Relaxed structures: P4/mmm SrNb4O6(001) on R-3m RbSmSe2(11-20)

7 cells of SrNb4O6(001) on 2 of RbSmSe2(11-20), with [210] along [2-201]; the film is strained by +0.9% and −4.0% in the plane and +1.0% along its normal. The learned potential PET-MAD placed the film on the substrate, for up to three pairs of terminations. DFT then relaxed up to 6 Å on each side of the interface, with the rest of the substrate held and the rest of the film rigid, and the same atoms of each slab alone.

The interface (56 Nb, 84 O, 18 Rb, 36 Se, 18 Sm and 14 Sr atoms), relaxed in r2SCAN+rVV10:
226
Lattice="-4.9525 7.9088 0 -9.905 -7.9088 0 0 0 48" pbc="T T F"
Rb -9.902 -7.906 7.028
Rb -7.426 0.003 7.028
Se -7.221 -5.394 7.252
Se -10.104 -2.516 7.251
Se -4.745 2.515 7.252
Se -7.628 5.393 7.251
Sm -12.378 -3.952 7.747
Sm -4.949 -3.952 7.747
Sm -8.664 -3.954 9.244
Sm -6.188 3.955 9.244
Rb -11.14 -0.001 9.303
Rb -3.712 -0.001 9.303
Se -11.074 -5.6 9.478
Se -6.258 -2.307 9.475
Se -8.598 2.309 9.478
Se -3.781 5.601 9.475
Se -7.416 -5.472 11.493
Se -9.916 -2.438 11.494
Rb -14.853 -0.001 11.545
Rb -7.424 -0.001 11.545
Se -4.939 2.437 11.493
Se -7.44 5.471 11.494
Sm -12.38 -3.953 11.6
Sm -4.951 -3.953 11.6
Se -11.143 -5.546 13.589
Sm -8.667 -3.954 13.589
Se -6.191 -2.362 13.589
Rb -11.143 0 13.589
Rb -3.714 0 13.589
Se -8.667 2.362 13.589
Sm -6.191 3.954 13.589
Se -3.714 5.546 13.589
Se -7.429 -5.546 15.734
Sm -4.952 -3.954 15.734
Se -9.905 -2.363 15.734
Rb -7.429 0 15.734
Rb 0 0 15.734
Se -4.952 2.362 15.734
Sm -2.476 3.954 15.734
Se -7.429 5.546 15.734
Se -11.143 -5.546 17.878
Sm -8.667 -3.954 17.878
Se -6.191 -2.362 17.878
Rb -11.143 0 17.878
Rb -3.714 0 17.878
Se -8.667 2.362 17.878
Sm -6.191 3.954 17.878
Se -3.714 5.546 17.878
Rb -14.802 -0.077 19.948
Rb -7.484 0.076 19.948
Se -7.421 -5.53 20.017
Sm -4.951 -3.924 19.955
Se -9.914 -2.38 20.017
Se -4.96 2.371 19.97
Sm -2.479 3.923 19.955
Se -7.423 5.538 19.969
Rb -3.716 -0.001 21.977
Se -10.99 -5.752 22.084
Se -6.345 -2.16 22.086
Rb -11.141 -0.002 22.093
Sm -8.668 -3.956 22.154
Se -8.761 2.508 22.188
Sm -6.191 3.956 22.167
Se -3.619 5.399 22.188
Sm -5.09 -3.566 24.123
Rb -14.488 -0.17 24.093
Rb -7.788 0.172 24.099
Se -4.9 2.217 24.056
Sm -2.341 3.558 24.122
Se -7.484 5.692 24.059
Se -7.204 -5.474 24.235
Se -10.135 -2.443 24.237
O -11.844 -4.761 26.371
O -5.492 -3.164 26.371
Sr -8.669 -3.964 26.612
O -8.975 -0.694 26.693
O -13.311 0.67 26.69
O -7.407 1.827 26.711
O -4.974 6.056 26.711
Sr -12.294 -1.62 26.801
O -3.723 -0.009 26.764
Sr -9.996 1.595 26.798
Sr -4.449 2.652 26.944
Sr -7.934 5.227 26.945
Sr -6.394 -0.57 26.953
Sr -1.034 0.541 26.95
O -6.888 -5.116 28.093
O -10.449 -2.816 28.096
O -6.191 3.941 28.315
O -9.755 -5.607 28.447
Nb -11.497 -4.489 28.506
Nb -5.838 -3.445 28.507
O -7.581 -2.326 28.451
Nb -9.338 -1.149 28.504
O -11.144 -0.011 28.467
Nb -12.951 1.125 28.503
O -9.041 3.341 28.511
O -3.343 4.541 28.514
Nb -7.294 2.234 28.577
Nb -5.088 5.648 28.577
O -4.783 -1.732 28.68
O -1.927 -1.122 28.685
Nb -3.715 -0.013 28.671
O -5.505 1.098 28.691
O -2.645 1.706 28.676
O -13.962 -0.576 29
O -8.325 0.551 29.001
O -11.407 -4.374 30.415
O -5.928 -3.562 30.415
O -9.472 -1.372 30.463
O -12.819 1.349 30.462
O -7.18 2.451 30.526
O -5.207 5.436 30.526
O -3.714 -0.011 30.591
Sr -8.668 -3.966 30.726
Sr -12.198 -1.7 30.689
Sr -6.564 -0.55 30.692
Sr -0.866 0.526 30.691
Sr -10.09 1.676 30.689
Sr -4.478 2.83 30.721
Sr -7.906 5.055 30.722
O -9.729 -5.66 32.458
O -6.902 -5.095 32.461
O -10.439 -2.835 32.461
O -7.606 -2.27 32.458
O -4.779 -1.705 32.461
O -1.947 -1.141 32.458
O -13.976 -0.576 32.461
O -11.144 -0.011 32.458
O -8.316 0.554 32.461
O -5.484 1.119 32.458
O -2.656 1.684 32.461
O -9.021 3.379 32.458
O -6.194 3.944 32.461
O -3.361 4.508 32.458
Nb -11.498 -4.531 32.628
Nb -5.838 -3.401 32.628
Nb -9.376 -1.142 32.628
Nb -3.716 -0.012 32.628
Nb -12.913 1.118 32.628
Nb -7.253 2.248 32.628
Nb -5.131 5.637 32.628
Nb -9.729 -5.662 34.597
Nb -6.901 -5.095 34.602
Nb -10.438 -2.835 34.602
Nb -7.606 -2.272 34.597
Nb -4.778 -1.706 34.602
Nb -1.946 -1.142 34.597
Nb -13.976 -0.576 34.602
Nb -11.144 -0.013 34.597
Nb -8.316 0.554 34.602
Nb -5.484 1.117 34.597
Nb -2.656 1.684 34.602
Nb -9.021 3.377 34.597
Nb -6.193 3.944 34.602
Nb -3.361 4.507 34.597
O -8.668 -3.967 34.69
O -12.205 -1.707 34.69
O -6.545 -0.578 34.69
O -0.885 0.552 34.69
O -10.082 1.682 34.69
O -4.422 2.812 34.69
O -7.96 5.072 34.69
O -9.729 -5.662 36.744
O -6.898 -5.098 36.744
Nb -11.498 -4.533 36.745
Nb -5.838 -3.403 36.745
O -10.435 -2.839 36.744
O -7.606 -2.272 36.744
O -4.775 -1.709 36.744
Nb -9.376 -1.143 36.745
O -1.946 -1.142 36.744
O -13.973 -0.579 36.744
O -11.144 -0.012 36.744
Nb -3.716 -0.013 36.745
O -8.313 0.551 36.744
Nb -12.913 1.116 36.745
O -5.484 1.117 36.744
O -2.653 1.68 36.744
Nb -7.253 2.246 36.745
O -9.021 3.377 36.744
O -6.19 3.94 36.744
O -3.361 4.507 36.744
Nb -5.131 5.636 36.745
O -8.665 -3.969 38.761
O -12.203 -1.709 38.761
O -6.543 -0.579 38.761
O -0.883 0.551 38.761
O -10.08 1.681 38.761
O -4.42 2.81 38.761
O -7.958 5.07 38.761
Nb -6.9 -5.099 38.943
Nb -10.438 -2.839 38.943
Nb -4.778 -1.709 38.943
Nb -13.975 -0.579 38.943
Nb -8.315 0.55 38.943
Nb -2.655 1.68 38.943
Nb -6.193 3.94 38.943
Nb -9.725 -5.664 38.966
Nb -7.602 -2.275 38.966
Nb -1.942 -1.145 38.966
Nb -11.14 -0.015 38.966
Nb -5.48 1.115 38.966
Nb -9.017 3.374 38.966
Nb -3.357 4.504 38.966
Nb -11.495 -4.527 40.877
Nb -5.835 -3.398 40.877
Nb -9.373 -1.138 40.877
Nb -3.712 -0.008 40.877
Nb -12.91 1.122 40.877
Nb -7.25 2.252 40.877
Nb -5.128 5.641 40.877
O -9.727 -5.659 40.991
O -6.9 -5.093 41.027
O -10.437 -2.834 41.027
O -7.605 -2.269 40.991
O -4.777 -1.704 41.027
O -1.945 -1.139 40.991
O -13.975 -0.574 41.027
O -11.142 -0.009 40.991
O -8.315 0.556 41.027
O -5.482 1.12 40.991
O -2.655 1.686 41.027
O -9.02 3.38 40.991
O -6.192 3.945 41.027
O -3.36 4.51 40.991

The strained slab of P4/mmm SrNb4O6(001) alone (56 Nb, 84 O and 14 Sr atoms), relaxed in r2SCAN+rVV10:
154
Lattice="-4.9525 7.9088 0 -9.905 -7.9088 0 0 0 28" pbc="T T F"
O -11.71 -4.722 6.837
O -5.935 -3.787 6.827
O -9.594 -0.892 6.796
O -3.692 0.36 6.836
O -12.648 1.341 6.847
O -5.261 5.291 6.819
O -7.101 2.299 6.863
Sr -8.468 -4.116 7.045
Sr -1.085 0.692 7.048
Sr -12.092 -1.681 7.066
Sr -6.526 -0.383 7.075
Sr -10.139 1.66 7.054
Sr -4.404 2.831 7.052
Sr -7.79 4.9 7.062
O -4.746 -1.719 8.415
O -13.982 -0.561 8.419
O -10.376 -2.875 8.559
O -7.576 -2.229 8.587
O -9.733 -5.676 8.686
Nb -5.809 -3.391 8.714
Nb -9.344 -1.156 8.705
O -1.947 -1.137 8.653
Nb -3.71 -0.027 8.744
O -8.307 0.563 8.732
Nb -5.104 5.656 8.716
Nb -11.485 -4.522 8.758
Nb -12.914 1.102 8.764
Nb -7.237 2.254 8.819
O -8.997 3.375 8.781
O -3.323 4.558 8.797
O -11.178 -0.036 8.88
O -5.488 1.105 8.863
O -6.927 -5.081 9.031
O -2.636 1.675 9.003
O -6.179 3.942 8.968
O -11.4 -4.433 10.709
O -5.78 -3.227 10.672
O -9.349 -1.212 10.67
O -3.765 -0.183 10.692
O -13.068 1 10.705
O -5.092 5.789 10.676
O -7.305 2.186 10.751
Sr -8.665 -3.975 10.907
Sr -12.2 -1.704 10.932
Sr -6.538 -0.577 10.941
Sr -0.889 0.552 10.918
Sr -10.074 1.67 10.872
Sr -4.418 2.813 10.866
Sr -7.957 5.078 10.922
O -9.731 -5.662 12.658
O -6.903 -5.096 12.661
O -10.441 -2.837 12.661
O -7.608 -2.272 12.658
O -4.781 -1.707 12.661
O -1.948 -1.142 12.658
O -13.978 -0.577 12.661
O -11.146 -0.013 12.658
O -8.318 0.553 12.661
O -5.486 1.117 12.658
O -2.658 1.683 12.661
O -9.023 3.377 12.658
O -6.196 3.942 12.661
O -3.363 4.507 12.658
Nb -11.5 -4.533 12.828
Nb -5.84 -3.403 12.828
Nb -9.377 -1.143 12.828
Nb -3.717 -0.013 12.828
Nb -12.915 1.116 12.828
Nb -7.255 2.246 12.828
Nb -5.132 5.636 12.828
Nb -9.73 -5.663 14.798
Nb -6.902 -5.097 14.803
Nb -10.44 -2.837 14.803
Nb -7.608 -2.274 14.798
Nb -4.78 -1.707 14.803
Nb -1.948 -1.144 14.798
Nb -13.977 -0.578 14.803
Nb -11.145 -0.014 14.798
Nb -8.317 0.552 14.803
Nb -5.485 1.116 14.798
Nb -2.657 1.682 14.803
Nb -9.023 3.375 14.798
Nb -6.195 3.942 14.803
Nb -3.363 4.505 14.798
O -8.669 -3.969 14.89
O -12.207 -1.709 14.89
O -6.547 -0.579 14.89
O -0.887 0.551 14.89
O -10.084 1.681 14.89
O -4.424 2.81 14.89
O -7.962 5.07 14.89
O -9.73 -5.663 16.945
O -6.899 -5.1 16.945
Nb -11.5 -4.534 16.946
Nb -5.84 -3.405 16.946
O -10.437 -2.84 16.945
O -7.608 -2.274 16.945
O -4.777 -1.711 16.945
Nb -9.377 -1.145 16.946
O -1.948 -1.144 16.945
O -13.974 -0.581 16.945
O -11.145 -0.014 16.945
Nb -3.717 -0.015 16.946
O -8.314 0.549 16.945
Nb -12.915 1.115 16.946
O -5.485 1.116 16.945
O -2.654 1.679 16.945
Nb -7.255 2.245 16.946
O -9.023 3.375 16.945
O -6.192 3.938 16.945
O -3.363 4.505 16.945
Nb -5.132 5.634 16.946
O -8.667 -3.97 18.962
O -12.204 -1.711 18.962
O -6.545 -0.581 18.962
O -0.885 0.549 18.962
O -10.082 1.679 18.962
O -4.422 2.809 18.962
O -7.96 5.068 18.962
Nb -6.902 -5.1 19.143
Nb -10.439 -2.841 19.143
Nb -4.779 -1.711 19.143
Nb -13.977 -0.581 19.143
Nb -8.317 0.549 19.143
Nb -2.657 1.679 19.143
Nb -6.194 3.938 19.143
Nb -9.726 -5.666 19.167
Nb -7.604 -2.276 19.167
Nb -1.944 -1.147 19.167
Nb -11.141 -0.017 19.167
Nb -5.481 1.113 19.167
Nb -9.019 3.373 19.167
Nb -3.359 4.503 19.167
Nb -11.497 -4.529 21.077
Nb -5.837 -3.399 21.077
Nb -9.374 -1.14 21.077
Nb -3.714 -0.01 21.077
Nb -12.912 1.12 21.077
Nb -7.252 2.25 21.077
Nb -5.129 5.639 21.077
O -9.729 -5.66 21.191
O -6.901 -5.095 21.227
O -10.439 -2.835 21.227
O -7.606 -2.271 21.191
O -4.779 -1.705 21.227
O -1.946 -1.141 21.191
O -13.976 -0.576 21.227
O -11.144 -0.011 21.191
O -8.316 0.554 21.227
O -5.484 1.119 21.191
O -2.656 1.684 21.227
O -9.021 3.378 21.191
O -6.194 3.944 21.227
O -3.361 4.508 21.191

The interface (56 Nb, 84 O, 18 Rb, 36 Se, 18 Sm and 14 Sr atoms), relaxed in r2SCAN+rVV10:
226
Lattice="-4.9525 7.9088 0 -9.905 -7.9088 0 0 0 48" pbc="T T F"
Rb -9.902 -7.906 7.015
Rb -7.426 0.003 7.015
Se -7.221 -5.394 7.238
Se -10.104 -2.516 7.238
Se -4.745 2.515 7.238
Se -7.628 5.393 7.238
Sm -12.378 -3.952 7.734
Sm -4.949 -3.952 7.734
Sm -8.664 -3.954 9.23
Sm -6.188 3.955 9.23
Rb -11.14 -0.001 9.289
Rb -3.712 -0.001 9.289
Se -11.074 -5.6 9.464
Se -6.258 -2.307 9.461
Se -8.598 2.309 9.464
Se -3.781 5.601 9.461
Se -7.416 -5.472 11.48
Se -9.916 -2.438 11.481
Rb -14.853 -0.001 11.532
Rb -7.424 -0.001 11.532
Se -4.939 2.437 11.48
Se -7.44 5.471 11.481
Sm -12.38 -3.953 11.587
Sm -4.951 -3.953 11.587
Se -11.143 -5.546 13.576
Sm -8.667 -3.954 13.576
Se -6.191 -2.362 13.576
Rb -11.143 0 13.576
Rb -3.714 0 13.576
Se -8.667 2.362 13.576
Sm -6.191 3.954 13.576
Se -3.714 5.546 13.576
Se -7.429 -5.546 15.72
Sm -4.952 -3.954 15.72
Se -9.905 -2.363 15.72
Rb -7.429 0 15.72
Rb 0 0 15.72
Se -4.952 2.362 15.72
Sm -2.476 3.954 15.72
Se -7.429 5.546 15.72
Se -11.143 -5.546 17.865
Sm -8.667 -3.954 17.865
Se -6.191 -2.362 17.865
Rb -11.143 0 17.865
Rb -3.714 0 17.865
Se -8.667 2.362 17.865
Sm -6.191 3.954 17.865
Se -3.714 5.546 17.865
Se -9.948 -2.299 19.929
Rb -0.005 -0.005 19.905
Se -4.922 2.3 19.938
Sm -2.478 3.943 19.917
Se -7.476 -5.464 20.022
Rb -7.43 0.006 20.021
Se -7.397 5.48 20.011
Sm -4.959 -3.945 20.058
Se -11.065 -5.532 22.042
Se -3.78 5.498 22.017
Sm -8.689 -3.751 22.134
Rb -3.579 -0.124 22.104
Rb -11.254 0.142 22.058
Sm -6.196 3.783 22.13
Se -6.11 -2.358 22.271
Se -8.777 2.4 22.275
Rb -14.675 0.011 23.85
Rb -7.457 0.021 23.967
Sm -2.484 3.934 23.983
Se -7.457 -5.339 24.118
Se -10.25 -2.161 24.064
Se -4.677 2.187 24.066
Se -7.41 5.379 24.123
Sm -4.977 -3.918 24.744
O -2.549 3.979 26.483
O -6.733 -2.856 26.566
O -8.286 2.915 26.561
O -8.951 -6.198 26.724
Nb -7.872 -4.544 26.686
O -9.591 -3.393 26.725
O -4.069 -2.34 26.668
Nb -11.288 -2.221 26.668
O -13.174 -1.089 26.662
O -10.355 -0.476 26.738
O -7.508 0.028 26.682
O -4.668 0.537 26.743
O -1.858 1.156 26.676
Nb -3.725 2.276 26.675
O -10.941 2.392 26.687
O -5.421 3.446 26.723
Nb -7.124 4.595 26.693
O -6.073 6.259 26.747
Nb -5.755 -1.108 26.778
Nb -0.098 0.037 26.835
Nb -9.259 1.161 26.776
Nb -2.555 3.986 28.649
Nb -9.64 -3.357 28.728
Nb -6.805 -2.809 28.735
Nb -3.979 -2.233 28.707
Nb -13.161 -1.104 28.676
Nb -7.511 0.029 28.717
Nb -1.863 1.164 28.695
Nb -11.042 2.291 28.715
Nb -8.212 2.864 28.735
Nb -5.378 3.415 28.733
Nb -8.921 -6.179 28.784
Nb -10.339 -0.538 28.789
Nb -4.681 0.593 28.794
Nb -6.098 6.237 28.797
O -10.706 -5.052 28.883
O -5.032 -3.926 28.906
O -8.562 -1.671 28.902
O -2.916 -0.541 28.909
O -12.105 0.596 28.904
O -6.456 1.728 28.903
O -4.312 5.11 28.883
O -8.925 -6.183 30.927
Nb -7.86 -4.49 30.933
O -9.635 -3.363 30.924
O -6.804 -2.796 30.897
Nb -11.41 -2.235 30.913
O -3.978 -2.236 30.913
O -13.171 -1.105 30.911
Nb -5.744 -1.103 30.92
O -10.341 -0.538 30.931
O -7.51 0.028 30.915
Nb -0.079 0.029 30.912
O -4.68 0.595 30.933
Nb -9.275 1.158 30.918
O -1.85 1.163 30.915
O -11.043 2.292 30.916
Nb -3.612 2.294 30.914
O -8.217 2.853 30.896
O -5.386 3.422 30.924
O -2.558 3.983 30.869
Nb -7.163 4.548 30.934
O -6.096 6.242 30.933
Nb -8.928 -6.184 33.047
O -10.694 -5.056 32.962
O -5.035 -3.926 32.962
Nb -9.633 -3.361 33.05
Nb -6.805 -2.794 33.047
Nb -3.973 -2.231 33.05
O -8.572 -1.666 32.962
Nb -13.171 -1.101 33.05
Nb -10.343 -0.534 33.047
O -2.912 -0.536 32.962
Nb -7.511 0.029 33.05
O -12.11 0.593 32.962
Nb -4.683 0.596 33.047
Nb -1.851 1.158 33.05
O -6.449 1.723 32.962
Nb -11.048 2.288 33.05
Nb -8.22 2.855 33.047
Nb -5.388 3.418 33.05
Nb -2.56 3.985 33.047
O -4.327 5.113 32.962
Nb -6.098 6.245 33.047
Nb -7.865 -4.49 35.021
Nb -11.402 -2.231 35.021
Nb -5.742 -1.101 35.021
Nb -0.082 0.029 35.021
Nb -9.28 1.159 35.021
Nb -3.62 2.288 35.021
Nb -7.157 4.548 35.021
O -8.927 -6.185 35.186
O -9.634 -3.362 35.189
O -6.804 -2.795 35.186
O -3.974 -2.232 35.189
O -13.171 -1.102 35.189
O -10.342 -0.536 35.186
O -7.511 0.028 35.189
O -4.682 0.594 35.186
O -1.851 1.157 35.189
O -11.049 2.287 35.189
O -8.219 2.854 35.186
O -5.389 3.417 35.189
O -2.559 3.984 35.186
O -6.097 6.244 35.186
Sr -10.693 -5.05 36.937
Sr -5.033 -3.92 36.937
Sr -8.571 -1.661 36.937
Sr -2.911 -0.531 36.937
Sr -12.108 0.599 36.937
Sr -6.448 1.729 36.937
Sr -4.326 5.118 36.937
O -7.869 -4.499 37.151
O -11.407 -2.239 37.151
O -5.747 -1.11 37.151
O -0.087 0.02 37.151
O -9.284 1.15 37.151
O -3.624 2.28 37.151
O -7.162 4.54 37.151
O -8.931 -6.184 39.115
Nb -7.868 -4.486 39.11
O -9.635 -3.356 39.117
O -6.809 -2.795 39.115
Nb -11.406 -2.227 39.11
O -3.975 -2.226 39.117
O -13.172 -1.096 39.117
Nb -5.746 -1.097 39.11
O -10.347 -0.535 39.115
O -7.512 0.034 39.117
Nb -0.086 0.033 39.11
O -4.686 0.595 39.115
Nb -9.283 1.163 39.11
O -1.852 1.163 39.117
O -11.05 2.293 39.117
Nb -3.623 2.292 39.11
O -8.224 2.854 39.115
O -5.39 3.423 39.117
O -2.564 3.984 39.115
Nb -7.161 4.552 39.11
O -6.102 6.244 39.115
Sr -10.695 -5.039 40.774
Sr -5.035 -3.909 40.774
Sr -8.573 -1.649 40.774
Sr -2.913 -0.519 40.774
Sr -12.11 0.61 40.774
Sr -6.45 1.74 40.774
Sr -4.328 5.13 40.774
O -7.87 -4.512 41.075
O -11.407 -2.252 41.075
O -5.747 -1.122 41.075
O -0.087 0.007 41.075
O -9.285 1.137 41.075
O -3.625 2.267 41.075
O -7.162 4.527 41.075

The strained slab of P4/mmm SrNb4O6(001) alone (56 Nb, 84 O and 14 Sr atoms), relaxed in r2SCAN+rVV10:
154
Lattice="-4.9525 7.9088 0 -9.905 -7.9088 0 0 0 28" pbc="T T F"
O -8.934 -6.188 6.825
O -9.641 -3.362 6.829
O -6.811 -2.798 6.825
O -3.981 -2.233 6.829
O -13.178 -1.103 6.829
O -10.349 -0.539 6.825
O -7.518 0.027 6.829
O -4.689 0.591 6.825
O -1.858 1.157 6.829
O -11.056 2.287 6.829
O -8.226 2.851 6.825
O -5.396 3.417 6.829
O -2.566 3.981 6.825
O -6.104 6.24 6.825
Nb -7.873 -4.493 6.927
Nb -11.41 -2.233 6.927
Nb -5.75 -1.103 6.927
Nb -0.09 0.026 6.927
Nb -9.288 1.156 6.927
Nb -3.628 2.286 6.927
Nb -7.165 4.546 6.927
Nb -9.64 -3.364 8.849
Nb -3.98 -2.234 8.849
Nb -13.178 -1.104 8.849
Nb -7.518 0.026 8.849
Nb -1.858 1.156 8.849
Nb -11.055 2.285 8.849
Nb -5.395 3.415 8.849
Nb -8.934 -6.188 8.906
Nb -6.811 -2.799 8.906
Nb -10.349 -0.539 8.906
Nb -4.689 0.591 8.906
Nb -8.226 2.85 8.906
Nb -2.566 3.98 8.906
Nb -6.104 6.24 8.906
O -10.702 -5.058 9.055
O -5.042 -3.928 9.055
O -8.58 -1.668 9.055
O -2.92 -0.539 9.055
O -12.117 0.591 9.055
O -6.457 1.721 9.055
O -4.335 5.111 9.055
O -8.934 -6.188 11.067
Nb -7.873 -4.493 11.077
O -9.641 -3.363 11.068
O -6.811 -2.798 11.067
Nb -11.41 -2.233 11.077
O -3.981 -2.233 11.068
O -13.179 -1.103 11.068
Nb -5.75 -1.103 11.077
O -10.349 -0.539 11.067
O -7.519 0.026 11.068
Nb -0.09 0.026 11.077
O -4.689 0.591 11.067
Nb -9.288 1.156 11.077
O -1.859 1.156 11.068
O -11.056 2.286 11.068
Nb -3.628 2.286 11.077
O -8.226 2.851 11.067
O -5.396 3.416 11.068
O -2.567 3.981 11.067
Nb -7.165 4.546 11.077
O -6.104 6.24 11.067
O -10.701 -5.059 13.113
O -5.041 -3.929 13.113
O -8.579 -1.669 13.113
O -2.919 -0.54 13.113
O -12.116 0.59 13.113
O -6.456 1.72 13.113
O -4.334 5.11 13.113
Nb -8.935 -6.186 13.198
Nb -9.64 -3.364 13.2
Nb -6.812 -2.797 13.198
Nb -3.98 -2.234 13.2
Nb -13.178 -1.104 13.2
Nb -10.35 -0.537 13.198
Nb -7.518 0.025 13.2
Nb -4.69 0.592 13.198
Nb -1.858 1.155 13.2
Nb -11.055 2.285 13.2
Nb -8.227 2.852 13.198
Nb -5.395 3.415 13.2
Nb -2.567 3.982 13.198
Nb -6.105 6.242 13.198
Nb -7.872 -4.494 15.172
Nb -11.409 -2.234 15.172
Nb -5.749 -1.104 15.172
Nb -0.089 0.026 15.172
Nb -9.287 1.156 15.172
Nb -3.627 2.285 15.172
Nb -7.164 4.545 15.172
O -8.934 -6.188 15.337
O -9.641 -3.365 15.34
O -6.811 -2.798 15.337
O -3.981 -2.235 15.34
O -13.178 -1.105 15.34
O -10.349 -0.538 15.337
O -7.518 0.025 15.34
O -4.689 0.591 15.337
O -1.858 1.154 15.34
O -11.056 2.284 15.34
O -8.226 2.851 15.337
O -5.396 3.414 15.34
O -2.566 3.981 15.337
O -6.104 6.24 15.337
Sr -10.7 -5.053 17.088
Sr -5.04 -3.923 17.088
Sr -8.578 -1.664 17.088
Sr -2.917 -0.534 17.088
Sr -12.115 0.596 17.088
Sr -6.455 1.726 17.088
Sr -4.332 5.115 17.088
O -7.876 -4.502 17.302
O -11.414 -2.242 17.302
O -5.754 -1.113 17.302
O -0.094 0.017 17.302
O -9.291 1.147 17.302
O -3.631 2.277 17.302
O -7.169 4.537 17.302
O -8.938 -6.187 19.266
Nb -7.875 -4.489 19.261
O -9.642 -3.359 19.268
O -6.816 -2.798 19.266
Nb -11.413 -2.23 19.261
O -3.982 -2.229 19.268
O -13.179 -1.099 19.268
Nb -5.753 -1.1 19.261
O -10.353 -0.538 19.266
O -7.519 0.031 19.268
Nb -0.093 0.03 19.261
O -4.693 0.592 19.266
Nb -9.29 1.16 19.261
O -1.859 1.16 19.268
O -11.057 2.29 19.268
Nb -3.63 2.289 19.261
O -8.231 2.851 19.266
O -5.397 3.42 19.268
O -2.571 3.981 19.266
Nb -7.168 4.549 19.261
O -6.108 6.241 19.266
Sr -10.702 -5.042 20.924
Sr -5.042 -3.912 20.924
Sr -8.58 -1.652 20.924
Sr -2.92 -0.522 20.924
Sr -12.117 0.607 20.924
Sr -6.457 1.737 20.924
Sr -4.335 5.127 20.924
O -7.877 -4.515 21.226
O -11.414 -2.255 21.226
O -5.754 -1.125 21.226
O -0.094 0.004 21.226
O -9.291 1.134 21.226
O -3.631 2.264 21.226
O -7.169 4.524 21.226
